Relaxed crystal structures

Sb4As3Te (Pm), relaxed in r2SCAN+rVV10:
{"group": "Pm", "cell": {"a": 7.26, "b": 4.027, "c": 7.764, "beta": 106.4}, "sites": [["Sb", "1a", 0, 0, 0], ["Sb", "1a", 0.4679, 0, 0.4617], ["Sb", "1b", 0.0137, 0.5, 0.482], ["Sb", "1b", 0.5018, 0.5, 0.0031], ["As", "1a", 0.2297, 0, 0.6719], ["As", "1a", 0.7314, 0, 0.1826], ["As", "1b", 0.2452, 0.5, 0.2108], ["Te", "1b", 0.7445, 0.5, 0.7076]]}

Bi4P3Te (Pm), relaxed in r2SCAN+rVV10:
{"group": "Pm", "cell": {"a": 7.412, "b": 4.017, "c": 7.755, "beta": 105.69}, "sites": [["Bi", "1a", 0, 0, 0], ["Bi", "1a", 0.4646, 0, 0.453], ["Bi", "1b", 0.0196, 0.5, 0.4723], ["Bi", "1b", 0.5016, 0.5, -0.0002], ["P", "1a", 0.2289, 0, 0.6644], ["P", "1a", 0.7294, 0, 0.1781], ["P", "1b", 0.2474, 0.5, 0.2065], ["Te", "1b", 0.7469, 0.5, 0.7022]]}

Bi4P3Te (Pm), relaxed in r2SCAN:
{"group": "Pm", "cell": {"a": 7.369, "b": 4.028, "c": 7.961, "beta": 105.5}, "sites": [["Bi", "1a", 0, 0, 0], ["Bi", "1a", 0.466, 0, 0.4514], ["Bi", "1b", 0.0186, 0.5, 0.473], ["Bi", "1b", 0.5013, 0.5, 0.0026], ["P", "1a", 0.2286, 0, 0.6552], ["P", "1a", 0.7288, 0, 0.1724], ["P", "1b", 0.249, 0.5, 0.2073], ["Te", "1b", 0.7485, 0.5, 0.7019]]}
